Relaxed structures from a DFT study of an adatom of Ni on free-standing monolayer 2H-WSe2

They can include metastable forms and reference structures, such as a clean host or a free molecule. Learned potentials proposed many of the starting structures, and made any amorphous part.

A slab (NiSe72W36), relaxed in HSE06:
109
Lattice="19.7233 0 0 -9.8616 17.0809 0 0 0 19" pbc="T T F"
Se 6.57 1.899 7.339
Se 9.862 1.899 7.331
Se 13.154 1.899 7.339
Se -1.643 4.736 7.349
Se 1.642 4.736 7.349
Se 4.93 4.739 7.34
Se 8.218 4.744 7.331
Se 11.506 4.744 7.331
Se 14.794 4.74 7.339
Se -3.287 7.59 7.331
Se 0 7.586 7.336
Se 3.287 7.59 7.331
Se 6.575 7.59 7.331
Se 9.861 7.592 7.331
Se 13.147 7.591 7.331
Se -4.933 10.439 7.331
Se -1.645 10.438 7.329
Se 1.644 10.438 7.329
Se 4.931 10.439 7.331
Se 8.221 10.441 7.339
Se 11.501 10.442 7.339
Se -6.581 13.29 7.349
Se -3.293 13.288 7.336
Se 0 13.286 7.329
Se 3.292 13.288 7.335
Se 6.581 13.29 7.349
Se -4.939 16.135 7.349
Se -1.645 16.133 7.331
Se 1.645 16.133 7.331
Se 4.939 16.135 7.35
Se 0 1.874 7.406
Se 3.283 1.896 7.359
Se 16.44 1.896 7.359
Se 9.862 13.289 7.358
Se -8.239 16.143 7.405
Se 8.238 16.143 7.406
W 3.302 0.012 9.03
W 6.581 0 8.999
W 9.862 0 8.992
W 13.142 0 8.999
W 16.421 0.012 9.029
W 4.933 2.848 9.011
W 8.22 2.848 8.994
W 11.504 2.848 8.994
W 14.791 2.848 9.011
W 1.662 2.854 9.029
W 18.062 2.854 9.029
W -3.291 5.7 8.999
W 0 5.695 9.007
W 3.291 5.699 8.999
W 6.576 5.694 8.994
W 9.862 5.693 8.992
W 13.147 5.694 8.994
W -4.931 8.541 8.992
W -1.645 8.542 8.992
W 1.644 8.542 8.992
W 4.931 8.54 8.992
W 8.218 8.538 8.994
W 11.504 8.539 8.994
W -6.572 11.381 8.999
W -3.287 11.386 8.993
W 0 11.387 8.99
W 3.286 11.386 8.992
W 6.571 11.381 8.999
W 9.861 11.385 9.01
W -4.93 14.233 9.007
W -1.643 14.234 8.993
W 1.642 14.234 8.992
W 4.929 14.233 9.007
W 8.22 14.214 9.029
W 11.502 14.214 9.029
W 0 -0.001 9.085
Se 3.302 1.906 10.691
Se 6.585 1.899 10.662
Se 9.862 1.897 10.655
Se 13.139 1.899 10.662
Se 16.422 1.907 10.691
Se 0 2.015 10.745
Se 8.22 4.746 10.655
Se 11.503 4.746 10.655
Se -1.655 4.769 10.672
Se 1.655 4.769 10.672
Se 4.937 4.753 10.662
Se 14.787 4.753 10.662
Se -3.289 7.599 10.656
Se 0 7.6 10.658
Se 3.289 7.599 10.656
Se 6.574 7.591 10.655
Se 9.861 7.589 10.655
Se 13.149 7.592 10.654
Se -4.926 10.433 10.656
Se -1.642 10.439 10.653
Se 1.642 10.439 10.653
Se 4.925 10.433 10.656
Se 8.213 10.429 10.662
Se 11.509 10.429 10.662
Se -6.56 13.263 10.672
Se -3.28 13.281 10.658
Se 0 13.283 10.653
Se 3.279 13.281 10.658
Se 6.559 13.262 10.672
Se 9.861 13.268 10.691
Se -8.117 16.073 10.745
Se -4.904 16.13 10.672
Se -1.636 16.13 10.656
Se 1.637 16.13 10.656
Se 4.904 16.129 10.671
Se 8.116 16.072 10.745
Ni -0.001 0 11.671

A slab (NiSe72W36, charge +2), relaxed in HSE06:
109
Lattice="19.7233 0 0 -9.8616 17.0809 0 0 0 19" pbc="T T F"
Se 3.283 1.894 7.335
Se 6.57 1.902 7.311
Se 9.864 1.898 7.301
Se 13.147 1.899 7.31
Se 16.432 1.902 7.324
Se -1.642 4.732 7.329
Se 1.644 4.74 7.322
Se 4.934 4.739 7.312
Se 8.214 4.741 7.3
Se 11.504 4.749 7.298
Se 14.797 4.742 7.31
Se -3.284 7.595 7.298
Se 0.006 7.585 7.305
Se 3.286 7.587 7.304
Se 6.575 7.593 7.302
Se 9.865 7.589 7.299
Se 13.148 7.59 7.301
Se -4.925 10.439 7.298
Se -1.644 10.436 7.302
Se 1.647 10.441 7.303
Se 4.936 10.438 7.304
Se 8.22 10.435 7.31
Se 11.504 10.444 7.311
Se -6.582 13.291 7.328
Se -3.29 13.292 7.306
Se 0.006 13.285 7.303
Se 3.291 13.285 7.306
Se 6.586 13.296 7.334
Se 9.865 13.281 7.326
Se -4.932 16.133 7.321
Se -1.646 16.131 7.303
Se 1.645 16.135 7.303
Se 4.946 16.136 7.334
Se 0.006 1.872 7.38
Se -8.237 16.148 7.379
Se 8.23 16.138 7.373
W 3.314 0.008 9.007
W 6.583 0.005 8.975
W 13.142 0.003 8.976
W 16.434 0.039 9.008
W 4.93 2.847 8.986
W 8.224 2.847 8.968
W 14.784 2.845 8.983
W 18.061 2.838 9.007
W 1.664 2.862 9.008
W 11.503 2.856 8.967
W -3.293 5.71 8.973
W 0.002 5.698 8.982
W 3.296 5.696 8.976
W 6.579 5.698 8.968
W 9.857 5.692 8.963
W 13.149 5.691 8.965
W -4.93 8.541 8.963
W -1.639 8.536 8.966
W 1.646 8.544 8.968
W 4.928 8.539 8.966
W 8.225 8.532 8.967
W 11.505 8.542 8.966
W -6.562 11.373 8.974
W -3.286 11.392 8.966
W -0.002 11.386 8.965
W 3.294 11.386 8.969
W 6.575 11.38 8.976
W 9.856 11.381 8.984
W -4.926 14.234 8.982
W -1.638 14.232 8.967
W 1.648 14.239 8.969
W 4.917 14.226 8.986
W 8.249 14.213 9.01
W 11.493 14.221 9.007
W -0.003 17.079 8.965
W 9.838 17.067 9.05
Se 6.587 1.902 10.639
Se 9.865 1.898 10.63
Se 13.131 1.902 10.639
Se 8.219 4.744 10.631
Se -1.658 4.768 10.643
Se 4.943 4.753 10.64
Se 11.501 4.751 10.63
Se 14.788 4.756 10.636
Se -3.288 7.605 10.635
Se 0.004 7.602 10.637
Se 3.289 7.597 10.635
Se 6.575 7.593 10.63
Se 9.867 7.586 10.631
Se 13.149 7.591 10.626
Se -4.918 10.431 10.635
Se -1.643 10.437 10.628
Se 1.644 10.442 10.63
Se 4.929 10.43 10.636
Se 8.214 10.42 10.64
Se 11.513 10.429 10.637
Se -6.559 13.259 10.644
Se -3.276 13.282 10.636
Se 0.005 13.283 10.63
Se 3.275 13.277 10.643
Se 6.563 13.264 10.645
Se -1.637 16.128 10.634
Se 1.635 16.134 10.635
Se 4.908 16.134 10.644
Se 3.306 1.906 10.669
Se 16.411 1.919 10.676
Se -0.001 2.004 10.706
Se 1.657 4.775 10.653
Se 9.87 13.254 10.675
Se -8.125 16.078 10.704
Se -4.896 16.128 10.653
Se 8.112 16.072 10.727
Ni 9.842 17.069 11.702

A slab (NiSe72W36, charge -1, net moment 1 μB), relaxed in r2SCAN+rVV10:
109
Lattice="19.7951 0 0 -9.8975 17.143 0 0 0 19" pbc="T T F"
Se 6.594 1.906 7.35
Se 9.898 1.908 7.347
Se 13.202 1.906 7.35
Se 8.248 4.762 7.343
Se 11.548 4.762 7.343
Se -3.298 7.617 7.342
Se 3.3 7.617 7.342
Se 6.601 7.618 7.347
Se 9.898 7.62 7.343
Se 13.195 7.618 7.347
Se -4.95 10.478 7.343
Se -1.649 10.476 7.341
Se 1.651 10.477 7.341
Se 4.952 10.478 7.343
Se 0.001 13.334 7.341
Se -1.651 16.192 7.342
Se 1.652 16.192 7.342
Se 0.001 1.883 7.408
Se 3.293 1.901 7.379
Se 16.503 1.901 7.379
Se -1.648 4.753 7.362
Se 1.65 4.753 7.362
Se 4.948 4.757 7.35
Se 14.849 4.757 7.35
Se 0.001 7.614 7.351
Se 8.252 10.481 7.35
Se 11.544 10.481 7.35
Se -6.605 13.339 7.362
Se -3.303 13.337 7.351
Se 3.304 13.337 7.351
Se 6.607 13.339 7.362
Se 9.898 13.341 7.379
Se -8.267 16.202 7.408
Se -4.956 16.195 7.362
Se 4.958 16.195 7.362
Se 8.268 16.202 7.408
W 3.31 0.001 9.045
W 6.607 0.003 9.013
W 13.189 0.003 9.013
W 16.487 0.001 9.045
W -1.654 2.866 9.045
W 1.655 2.866 9.045
W 4.959 2.863 9.024
W 8.244 2.861 9.009
W 11.552 2.861 9.009
W 14.837 2.863 9.024
W -3.304 5.721 9.013
W 0.001 5.711 9.021
W 3.305 5.72 9.013
W 6.6 5.71 9.009
W 9.898 5.715 9.006
W 13.196 5.71 9.009
W -4.943 8.574 9.005
W -1.654 8.575 9.006
W 1.656 8.575 9.006
W 4.944 8.574 9.005
W 8.254 8.574 9.009
W 11.542 8.574 9.009
W -6.596 11.422 9.013
W -3.298 11.423 9.006
W 0.001 11.429 9.004
W 3.3 11.423 9.006
W 6.597 11.422 9.013
W 9.898 11.418 9.024
W -8.242 14.277 9.045
W -4.951 14.288 9.021
W -1.643 14.289 9.006
W 1.644 14.289 9.006
W 4.953 14.288 9.021
W 8.244 14.277 9.045
W 0.001 17.138 9.005
W 0 0 9.085
Se 3.311 1.912 10.702
Se 6.609 1.906 10.68
Se 9.898 1.906 10.667
Se 13.188 1.906 10.68
Se 16.486 1.912 10.702
Se -1.661 4.788 10.688
Se 1.663 4.788 10.688
Se 4.955 4.77 10.679
Se 8.251 4.764 10.672
Se 11.545 4.764 10.672
Se 14.841 4.77 10.679
Se -3.3 7.626 10.673
Se 0.001 7.629 10.67
Se 3.302 7.626 10.673
Se 6.6 7.619 10.667
Se 9.898 7.617 10.672
Se 13.197 7.619 10.667
Se -4.943 10.472 10.672
Se -1.647 10.478 10.669
Se 1.648 10.478 10.669
Se 4.944 10.472 10.672
Se 8.245 10.468 10.68
Se 11.552 10.468 10.68
Se -6.582 13.31 10.688
Se -3.29 13.329 10.67
Se 0.001 13.332 10.669
Se 3.292 13.329 10.67
Se 6.583 13.31 10.688
Se 9.898 13.321 10.702
Se -4.92 16.189 10.688
Se -1.642 16.189 10.672
Se 1.643 16.189 10.673
Se 4.921 16.189 10.688
Se 0.001 2.02 10.774
Se -8.148 16.134 10.774
Se 8.149 16.134 10.774
Ni 0 0 11.659

A slab (NiSe72W36, charge -2), relaxed in r2SCAN+rVV10:
109
Lattice="19.7951 0 0 -9.8975 17.143 0 0 0 19" pbc="T T F"
Se 8.248 16.025 7.532
Se 4.932 10.446 7.644
Se 8.249 10.427 7.628
Se 11.566 10.446 7.644
Se 6.582 1.901 7.728
Se 9.915 1.9 7.728
Se 4.929 4.734 7.718
Se 8.249 4.733 7.698
Se 11.569 4.734 7.718
Se -3.293 7.624 7.711
Se -0.004 7.624 7.71
Se 3.281 7.595 7.678
Se 6.591 7.579 7.667
Se 9.907 7.579 7.667
Se 13.217 7.595 7.679
Se -4.936 10.479 7.665
Se -1.649 10.488 7.674
Se 1.639 10.479 7.665
Se -6.583 13.333 7.651
Se 3.286 13.333 7.651
Se 6.59 13.289 7.655
Se 9.908 13.289 7.655
Se -3.296 13.354 7.681
Se -0.002 13.354 7.681
Se -8.23 16.206 7.68
Se -4.964 16.215 7.719
Se -1.649 16.208 7.71
Se 1.667 16.215 7.719
Se 4.933 16.206 7.681
Se 3.241 1.923 7.773
Se 13.256 1.923 7.773
Se 1.61 4.727 7.785
Se 14.889 4.727 7.786
Se -1.649 4.779 7.784
Se -0.088 1.875 7.996
Se 16.587 1.876 8
W 8.249 8.546 9.316
W -4.955 8.594 9.347
W 1.658 8.594 9.347
W 4.942 8.555 9.323
W 11.555 8.554 9.323
W -6.595 11.428 9.317
W -3.296 11.444 9.337
W -0.001 11.444 9.336
W 3.297 11.428 9.317
W 6.6 11.366 9.3
W 9.898 11.366 9.3
W 8.249 14.249 9.333
W -8.231 14.257 9.314
W -4.956 14.28 9.347
W 1.659 14.28 9.347
W 4.933 14.257 9.314
W 6.778 16.855 9.345
W 9.719 16.855 9.344
W 3.298 0.013 9.402
W 13.2 0.012 9.403
W 4.938 2.847 9.404
W 8.249 2.848 9.381
W 11.56 2.847 9.404
W 3.297 5.729 9.379
W 6.599 5.696 9.356
W 9.899 5.696 9.356
W 13.201 5.729 9.379
W -3.281 5.778 9.435
W -0.016 5.778 9.435
W -1.648 8.611 9.364
W -1.649 14.295 9.356
W -3.3 17.135 9.386
W 0.002 17.135 9.386
W 1.664 2.873 9.507
W 14.832 2.874 9.508
W -1.646 3.09 9.664
Ni 18.147 0.975 10.857
Se 4.954 4.772 11.042
Se 8.249 4.762 11.029
Se 11.543 4.772 11.042
Se 3.309 7.646 11.016
Se 6.6 7.617 10.993
Se 9.898 7.617 10.993
Se 13.189 7.646 11.016
Se -3.313 7.712 11.048
Se 0.017 7.712 11.047
Se 8.249 10.443 10.975
Se -4.956 10.503 10.998
Se -1.648 10.517 11.013
Se 1.659 10.503 10.997
Se 4.948 10.459 10.976
Se 11.55 10.459 10.976
Se -6.609 13.317 10.997
Se -3.304 13.337 11.011
Se 0.006 13.337 11.01
Se 3.311 13.317 10.996
Se 6.58 13.257 10.962
Se 9.918 13.256 10.962
Se -8.298 16.145 11.001
Se 5 16.145 11.002
Se -4.953 16.165 11.041
Se -1.649 16.178 11.044
Se 1.656 16.164 11.041
Se 3.324 1.884 11.106
Se 6.604 1.896 11.053
Se 9.893 1.896 11.053
Se 13.173 1.884 11.106
Se 1.673 4.84 11.093
Se 14.824 4.84 11.094
Se -1.648 5.003 11.209
Se 8.25 15.908 11.271
Se 0.085 2.249 11.468
Se 16.416 2.251 11.466

A slab (NiSe72W36, charge -2), relaxed in r2SCAN+rVV10:
109
Lattice="19.7951 0 0 -9.8975 17.143 0 0 0 19" pbc="T T F"
Se 8.247 16.027 7.536
Se 4.931 10.447 7.642
Se 8.248 10.429 7.627
Se 11.564 10.447 7.643
Se 6.581 1.9 7.725
Se 9.915 1.901 7.725
Se 4.926 4.734 7.715
Se 8.248 4.733 7.694
Se 11.569 4.734 7.714
Se -3.295 7.622 7.709
Se -0.006 7.622 7.709
Se 3.28 7.595 7.675
Se 6.59 7.58 7.663
Se 9.905 7.58 7.663
Se 13.215 7.595 7.675
Se -4.938 10.479 7.662
Se -1.65 10.487 7.671
Se 1.638 10.479 7.662
Se -6.587 13.334 7.651
Se 3.287 13.335 7.65
Se 6.59 13.291 7.658
Se 9.904 13.292 7.659
Se -3.298 13.355 7.677
Se -0.002 13.355 7.677
Se -8.235 16.207 7.685
Se -4.967 16.215 7.718
Se -1.65 16.209 7.706
Se 1.667 16.215 7.717
Se 4.935 16.207 7.685
Se 3.24 1.922 7.773
Se 13.256 1.922 7.772
Se 1.607 4.727 7.784
Se 14.888 4.726 7.784
Se -1.65 4.776 7.787
Se -0.09 1.875 8.004
Se 16.585 1.874 8.001
W 8.248 8.546 9.313
W -4.957 8.593 9.344
W 1.657 8.593 9.344
W 4.941 8.555 9.32
W 11.554 8.555 9.32
W -6.596 11.428 9.315
W -3.297 11.444 9.333
W -0.003 11.444 9.333
W 3.296 11.428 9.314
W 6.599 11.366 9.3
W 9.895 11.366 9.301
W -8.232 14.257 9.317
W -4.957 14.28 9.345
W 1.657 14.28 9.345
W 4.932 14.257 9.316
W 8.247 14.254 9.339
W 3.297 0.013 9.404
W 13.198 0.013 9.403
W 4.938 2.847 9.402
W 8.248 2.848 9.377
W 11.558 2.848 9.401
W 3.296 5.729 9.376
W 6.598 5.697 9.352
W 9.898 5.697 9.352
W 13.199 5.728 9.376
W -3.283 5.777 9.435
W -0.018 5.777 9.436
W -1.65 8.611 9.361
W -1.65 14.295 9.352
W 6.778 16.855 9.353
W 9.717 16.854 9.352
W -3.301 17.135 9.383
W 0.001 17.135 9.382
W 1.666 2.875 9.508
W 14.831 2.873 9.507
W -1.651 3.088 9.668
Ni 18.148 0.972 10.868
Se 6.604 1.897 11.049
Se 9.891 1.897 11.049
Se 4.955 4.773 11.039
Se 8.248 4.762 11.025
Se 11.541 4.773 11.039
Se 3.307 7.647 11.013
Se 6.599 7.617 10.989
Se 9.896 7.617 10.989
Se 13.188 7.646 11.013
Se -3.315 7.713 11.045
Se 0.015 7.713 11.045
Se 8.247 10.442 10.975
Se -4.957 10.503 10.994
Se -1.65 10.517 11.009
Se 1.657 10.503 10.994
Se 4.945 10.459 10.974
Se 11.55 10.458 10.974
Se -6.608 13.316 10.996
Se -3.304 13.336 11.007
Se 0.004 13.336 11.007
Se 3.308 13.316 10.996
Se 6.577 13.255 10.964
Se 9.917 13.256 10.965
Se -8.297 16.144 11.006
Se 4.996 16.144 11.005
Se -4.953 16.164 11.04
Se -1.65 16.178 11.041
Se 1.653 16.164 11.04
Se 3.326 1.885 11.106
Se 13.17 1.885 11.105
Se 1.674 4.843 11.093
Se 14.822 4.841 11.093
Se -1.65 5.003 11.21
Se 8.246 15.906 11.284
Se 0.084 2.248 11.464
Se 16.41 2.243 11.463

A slab (NiSe72W36, charge -2, net moment 2 μB), relaxed in r2SCAN+rVV10:
109
Lattice="19.7951 0 0 -9.8975 17.143 0 0 0 19" pbc="T T F"
Se 6.596 1.902 7.732
Se 9.905 1.902 7.732
Se -1.647 4.818 7.727
Se 4.939 4.755 7.735
Se 8.25 4.762 7.725
Se 11.562 4.755 7.735
Se 3.297 7.617 7.732
Se 6.601 7.62 7.725
Se 9.9 7.62 7.725
Se 13.204 7.617 7.732
Se -4.941 10.479 7.721
Se -1.647 10.479 7.727
Se 1.647 10.479 7.721
Se 4.951 10.482 7.732
Se 8.25 10.491 7.735
Se 11.55 10.482 7.732
Se -3.295 13.333 7.727
Se 0.001 13.333 7.727
Se -8.197 16.163 7.727
Se -1.647 16.186 7.721
Se 4.903 16.163 7.727
Se 3.284 1.894 7.783
Se 13.217 1.894 7.783
Se 1.634 4.752 7.783
Se 14.867 4.752 7.783
Se -3.299 7.622 7.756
Se 0.005 7.622 7.755
Se -6.595 13.331 7.756
Se 3.301 13.331 7.756
Se 6.601 13.355 7.783
Se 9.9 13.355 7.783
Se -4.943 16.192 7.756
Se 1.649 16.192 7.756
Se -0.035 1.884 7.961
Se 16.536 1.884 7.961
Se 8.25 16.234 7.961
W 4.965 2.858 9.41
W 8.25 2.857 9.389
W 11.536 2.858 9.41
W -3.265 5.741 9.446
W -0.029 5.741 9.446
W 3.309 5.726 9.41
W 6.596 5.712 9.388
W 9.905 5.712 9.388
W 13.192 5.726 9.41
W -4.953 8.594 9.398
W -1.647 8.596 9.405
W 1.659 8.594 9.398
W 4.951 8.572 9.389
W 8.25 8.578 9.388
W 11.55 8.572 9.389
W -6.58 11.412 9.398
W -3.296 11.43 9.392
W 0.002 11.43 9.392
W 3.286 11.412 9.398
W 6.595 11.417 9.41
W 9.906 11.417 9.41
W -8.207 14.3 9.446
W -4.926 14.274 9.405
W -1.647 14.285 9.392
W 1.632 14.274 9.405
W 4.913 14.3 9.446
W -6.589 17.103 9.446
W -3.274 17.138 9.398
W -0.02 17.138 9.398
W 3.295 17.103 9.446
W 1.692 2.881 9.474
W 14.809 2.881 9.474
W 8.251 14.24 9.474
W -1.647 3.131 9.56
W -9.658 17.007 9.56
W 6.364 17.007 9.56
Ni 18.148 0.953 10.461
Se 8.25 4.765 11.048
Se 6.603 7.618 11.048
Se 9.898 7.618 11.048
Se 3.355 1.9 11.101
Se 6.617 1.903 11.061
Se 9.884 1.903 11.061
Se 13.146 1.9 11.101
Se 1.674 4.812 11.101
Se 4.962 4.768 11.066
Se 11.539 4.768 11.066
Se 14.827 4.812 11.101
Se 3.308 7.635 11.061
Se 13.193 7.635 11.061
Se -3.308 7.669 11.074
Se 0.014 7.67 11.074
Se -4.937 10.482 11.066
Se -1.647 10.493 11.063
Se 1.643 10.482 11.066
Se 4.941 10.464 11.061
Se 8.25 10.465 11.066
Se 11.56 10.464 11.061
Se -6.559 13.299 11.074
Se -3.282 13.326 11.063
Se -0.012 13.326 11.063
Se 3.264 13.299 11.074
Se 6.569 13.29 11.101
Se 9.932 13.29 11.101
Se -4.897 16.176 11.074
Se -1.647 16.18 11.066
Se 1.603 16.176 11.074
Se -1.647 4.939 11.233
Se -8.093 16.103 11.233
Se 4.799 16.103 11.233
Se 0.157 1.994 11.278
Se 16.344 1.994 11.278
Se 8.251 16.013 11.279

A slab (NiSe72W36, charge -2, net moment 2 μB), relaxed in HSE06:
109
Lattice="19.7233 0 0 -9.8616 17.0809 0 0 0 19" pbc="T T F"
Se 6.57 1.894 7.737
Se 9.866 1.894 7.737
Se 4.917 4.736 7.743
Se 8.218 4.743 7.729
Se 11.519 4.736 7.743
Se -1.643 4.806 7.739
Se 3.282 7.59 7.737
Se 6.574 7.592 7.729
Se 9.863 7.592 7.729
Se 13.154 7.589 7.737
Se -4.926 10.441 7.729
Se -1.643 10.441 7.732
Se 1.639 10.441 7.729
Se 4.93 10.444 7.737
Se 11.507 10.444 7.737
Se 8.218 10.455 7.743
Se -3.285 13.283 7.732
Se -0.002 13.284 7.732
Se -8.165 16.101 7.74
Se -1.643 16.126 7.729
Se 4.878 16.101 7.74
Se 3.269 1.883 7.791
Se 13.167 1.883 7.79
Se 1.622 4.735 7.791
Se 14.814 4.735 7.791
Se -3.288 7.596 7.762
Se 0.001 7.596 7.762
Se -6.571 13.282 7.762
Se 3.284 13.282 7.762
Se 6.572 13.309 7.791
Se 9.865 13.309 7.791
Se -4.926 16.13 7.762
Se 1.639 16.13 7.762
Se -0.045 1.872 7.987
Se 16.481 1.871 7.986
Se 8.218 16.184 7.988
W 4.946 2.844 9.412
W 8.218 2.846 9.39
W 11.491 2.844 9.412
W 3.293 5.708 9.412
W 6.572 5.692 9.388
W 9.864 5.692 9.388
W 13.144 5.707 9.412
W 4.93 8.541 9.39
W 8.218 8.543 9.389
W 11.506 8.541 9.39
W -4.938 8.561 9.4
W -1.643 8.567 9.409
W 1.651 8.561 9.4
W -6.56 11.37 9.401
W -3.284 11.389 9.394
W -0.003 11.389 9.394
W 3.273 11.371 9.4
W 6.565 11.376 9.412
W 9.872 11.376 9.412
W -4.907 14.22 9.409
W -1.643 14.23 9.394
W 1.621 14.22 9.409
W -3.265 17.077 9.4
W -0.021 17.076 9.4
W 1.688 2.872 9.477
W 14.749 2.871 9.477
W -3.256 5.728 9.452
W -0.031 5.728 9.452
W -8.172 14.244 9.453
W 4.885 14.243 9.452
W 8.218 14.184 9.478
W -6.559 17.036 9.453
W 3.272 17.036 9.452
W -1.644 3.133 9.572
W -9.613 16.938 9.573
W 6.326 16.938 9.573
Ni 18.08 0.949 10.503
Se 8.218 4.747 11.046
Se 6.577 7.59 11.046
Se 9.86 7.59 11.046
Se 3.343 1.891 11.101
Se 6.592 1.896 11.061
Se 9.844 1.896 11.06
Se 13.093 1.891 11.101
Se 1.666 4.796 11.101
Se 4.942 4.751 11.061
Se 11.495 4.751 11.061
Se 14.771 4.796 11.101
Se -3.299 7.647 11.076
Se 0.013 7.647 11.076
Se 3.295 7.607 11.06
Se 13.142 7.607 11.06
Se -4.921 10.443 11.064
Se 1.634 10.444 11.064
Se 4.921 10.424 11.06
Se 8.218 10.426 11.062
Se 11.516 10.423 11.061
Se -1.643 10.456 11.063
Se -6.532 13.246 11.076
Se 3.245 13.246 11.076
Se 6.541 13.24 11.101
Se 9.895 13.24 11.102
Se -3.271 13.276 11.063
Se -0.016 13.276 11.063
Se -4.876 16.114 11.076
Se -1.643 16.121 11.064
Se 1.589 16.114 11.076
Se -1.643 4.936 11.241
Se -8.051 16.036 11.242
Se 4.764 16.036 11.241
Se 0.159 1.992 11.271
Se 16.277 1.99 11.27
Se 8.219 15.948 11.271

A slab (NiSe72W36, charge -2), relaxed in HSE06:
109
Lattice="19.7233 0 0 -9.8616 17.0809 0 0 0 19" pbc="T T F"
Se 6.57 1.895 7.737
Se 9.866 1.895 7.737
Se 4.917 4.737 7.743
Se 8.219 4.744 7.728
Se 11.52 4.737 7.742
Se -1.642 4.803 7.744
Se 3.282 7.59 7.736
Se 6.574 7.593 7.727
Se 9.863 7.593 7.727
Se 13.155 7.591 7.735
Se -4.925 10.442 7.727
Se -1.643 10.441 7.732
Se 1.638 10.441 7.728
Se 4.93 10.444 7.735
Se 11.508 10.445 7.735
Se 8.219 10.456 7.74
Se -3.285 13.285 7.732
Se -0.002 13.285 7.731
Se -8.165 16.106 7.738
Se -1.644 16.127 7.729
Se 4.878 16.104 7.733
Se 3.267 1.886 7.792
Se 13.168 1.885 7.79
Se 1.623 4.734 7.791
Se 14.814 4.735 7.789
Se -3.288 7.596 7.761
Se 0.002 7.596 7.761
Se -6.571 13.284 7.761
Se 3.285 13.284 7.761
Se 6.571 13.31 7.788
Se 9.866 13.309 7.787
Se -4.927 16.132 7.762
Se 1.64 16.132 7.762
Se -0.047 1.871 7.988
Se 16.481 1.872 7.984
Se 8.218 16.183 7.983
W 4.946 2.845 9.412
W 8.218 2.847 9.39
W 11.491 2.845 9.411
W 3.292 5.708 9.412
W 6.573 5.693 9.388
W 9.865 5.693 9.387
W 13.145 5.709 9.41
W 4.931 8.541 9.389
W 8.219 8.545 9.387
W 11.507 8.541 9.388
W -4.938 8.562 9.399
W -1.643 8.567 9.408
W 1.651 8.561 9.4
W -6.559 11.371 9.398
W -3.284 11.39 9.393
W -0.002 11.39 9.393
W 3.273 11.371 9.399
W 6.565 11.377 9.409
W 9.873 11.377 9.409
W -4.907 14.222 9.409
W -1.643 14.231 9.394
W 1.621 14.221 9.408
W -3.266 17.078 9.401
W -0.021 17.078 9.4
W 1.684 2.871 9.479
W 14.751 2.874 9.477
W -3.259 5.728 9.452
W -0.025 5.729 9.453
W -8.173 14.248 9.451
W 8.22 14.182 9.474
W 4.886 14.251 9.451
W -6.56 17.04 9.453
W 3.277 17.037 9.452
W -1.645 3.128 9.577
W -9.615 16.937 9.573
W 6.324 16.936 9.569
Ni 18.078 0.945 10.501
Se 8.219 4.749 11.045
Se 6.578 7.592 11.044
Se 9.86 7.592 11.044
Se 3.343 1.893 11.102
Se 6.593 1.897 11.061
Se 9.845 1.897 11.06
Se 13.094 1.893 11.101
Se 1.668 4.796 11.102
Se 4.943 4.752 11.061
Se 11.496 4.752 11.06
Se 14.769 4.797 11.101
Se -3.3 7.648 11.075
Se 0.013 7.648 11.076
Se 3.296 7.609 11.06
Se 13.142 7.609 11.059
Se -4.921 10.444 11.063
Se 1.635 10.444 11.063
Se 4.922 10.425 11.058
Se 8.219 10.428 11.059
Se 11.516 10.425 11.058
Se -1.643 10.457 11.062
Se -6.533 13.248 11.074
Se 3.247 13.249 11.073
Se 6.542 13.241 11.099
Se 9.895 13.24 11.1
Se -3.271 13.277 11.063
Se -0.015 13.277 11.063
Se -4.876 16.115 11.076
Se -1.643 16.122 11.064
Se 1.592 16.116 11.075
Se -1.642 4.938 11.239
Se -8.052 16.038 11.243
Se 4.767 16.039 11.245
Se 0.157 1.995 11.273
Se 16.279 1.997 11.271
Se 8.221 15.945 11.268
